Relaxed structures from a DFT study of gaseous GeHF3; name: trifluorogermane

They can include metastable forms and fragments. An ion may have rearranged or come apart. Learned potentials proposed many of the starting structures.

The neutral form of GeHF3 (3 F, 1 Ge and 1 H atoms, singlet), relaxed in ωB97X-D3(BJ):
5
pbc="F F F"
Ge 0.022 -0.085 -0.002
H 0.402 -1.55 -0.034
F 0.039 0.628 -1.558
F 1.085 0.843 0.965
F -1.549 0.164 0.629

The cation of GeHF3 (3 F, 1 Ge and 1 H atoms, charge +1, doublet), relaxed in ωB97X-D3(BJ):
5
pbc="F F F"
Ge -0.091 0.28 -0.043
H 0.516 -1.607 0.241
F 0.217 0.32 -1.677
F 1.012 0.955 1.002
F -1.654 0.053 0.476

The anion of GeHF3 (3 F, 1 Ge and 1 H atoms, charge -1, doublet), relaxed in ωB97X-D3(BJ):
5
pbc="F F F"
Ge 0.284 0.1 -0.129
H 0.074 -1.439 0.094
F -0.284 0.101 -1.913
F 1.159 0.398 1.5
F -1.233 0.84 0.449
